Relaxed crystal structures

CaPSe3 (P21/c), relaxed in PBE:
{"group": "P2_1/c", "cell": {"a": 6.954, "b": 7.596, "c": 11.729, "beta": 124.05}, "sites": [["Ca", "4e", 0.216, 0.1149, 0.253], ["P", "4e", 0.1283, 0.6069, 0.064], ["Se", "4e", 0.097, 0.1887, 0.9354], ["Se", "4e", 0.2729, 0.7041, 0.9489], ["Se", "4e", 0.3886, 0.0124, 0.7652]]}

PbPS3 (P21/c), relaxed in PBE:
{"group": "P2_1/c", "cell": {"a": 6.828, "b": 7.632, "c": 11.459, "beta": 124.71}, "sites": [["Pb", "4e", 0.2184, 0.1242, 0.2493], ["P", "4e", 0.1292, 0.6078, 0.0659], ["S", "4e", 0.085, 0.2004, 0.939], ["S", "4e", 0.2739, 0.6895, 0.9608], ["S", "4e", 0.369, -0.0033, 0.7611]]}

CsPbBr3 (Pnma), relaxed in PBE:
{"group": "Pnma", "cell": {"a": 10.105, "b": 4.656, "c": 17.184}, "sites": [["Cs", "4c", 0.0816, 0.25, 0.1738], ["Pb", "4c", 0.3341, 0.25, 0.9398], ["Br", "4c", 0.2033, 0.25, 0.7895], ["Br", "4c", 0.3349, 0.25, 0.5021], ["Br", "4c", 0.4771, 0.25, 0.1085]]}

CsSrCl3 (Imma), relaxed in PBE:
{"group": "Imma", "cell": {"a": 8.019, "b": 11.299, "c": 8.104}, "sites": [["Cs", "4e", 0, 0.25, 0.4889], ["Sr", "4a", 0, 0, 0], ["Cl", "4e", 0, 0.25, 0.9228], ["Cl", "8g", 0.25, 0.0426, 0.25]]}

CsSrCl3 (Pnma), relaxed in PBE:
{"group": "Pnma", "cell": {"a": 9.581, "b": 4.49, "c": 16.805}, "sites": [["Cs", "4c", 0.0924, 0.25, 0.189], ["Sr", "4c", 0.3163, 0.25, 0.9515], ["Cl", "4c", 0.1931, 0.25, 0.7987], ["Cl", "4c", 0.3325, 0.25, 0.5212], ["Cl", "4c", 0.4968, 0.25, 0.0951]]}

RbBaCl3 (Pnma), relaxed in PBE:
{"group": "Pnma", "cell": {"a": 12.264, "b": 4.378, "c": 12.924}, "sites": [["Rb", "4c", 0.0103, 0.25, 0.186], ["Ba", "4c", 0.188, 0.25, 0.511], ["Cl", "4c", 0.1365, 0.25, 0.9473], ["Cl", "4c", 0.285, 0.25, 0.1798], ["Cl", "4c", 0.4477, 0.25, 0.8882]]}

ThCl4 (I41/amd), relaxed in PBE:
{"group": "I4_1/amd", "origin": 2, "cell": {"a": 8.559, "c": 7.77}, "sites": [["Th", "4a", 0, 0.75, 0.125], ["Cl", "16h", 0, 0.0635, 0.1932]]}

ZrCl4 (P2/c), relaxed in PBE:
{"group": "P2/c", "cell": {"a": 7.018, "b": 8.352, "c": 6.348, "beta": 106.03}, "sites": [["Zr", "2e", 0, 0.1488, 0.25], ["Cl", "4g", 0.2032, 0.0951, 0.9882], ["Cl", "4g", 0.7692, 0.3282, 0.0415]]}

CsBaCl3 (Imma), relaxed in PBE:
{"group": "Imma", "cell": {"a": 8.39, "b": 11.74, "c": 8.407}, "sites": [["Cs", "4e", 0, 0.25, 0.477], ["Ba", "4a", 0, 0, 0], ["Cl", "4e", 0, 0.25, 0.8923], ["Cl", "8g", 0.25, 0.0621, 0.25]]}

CsYbCl3 (Imma), relaxed in PBE:
{"group": "Imma", "cell": {"a": 7.735, "b": 10.936, "c": 7.764}, "sites": [["Cs", "4e", 0, 0.25, 0.499], ["Yb", "4a", 0, 0, 0], ["Cl", "4e", 0, 0.25, 0.9696], ["Cl", "8g", 0.25, 0.0155, 0.25]]}
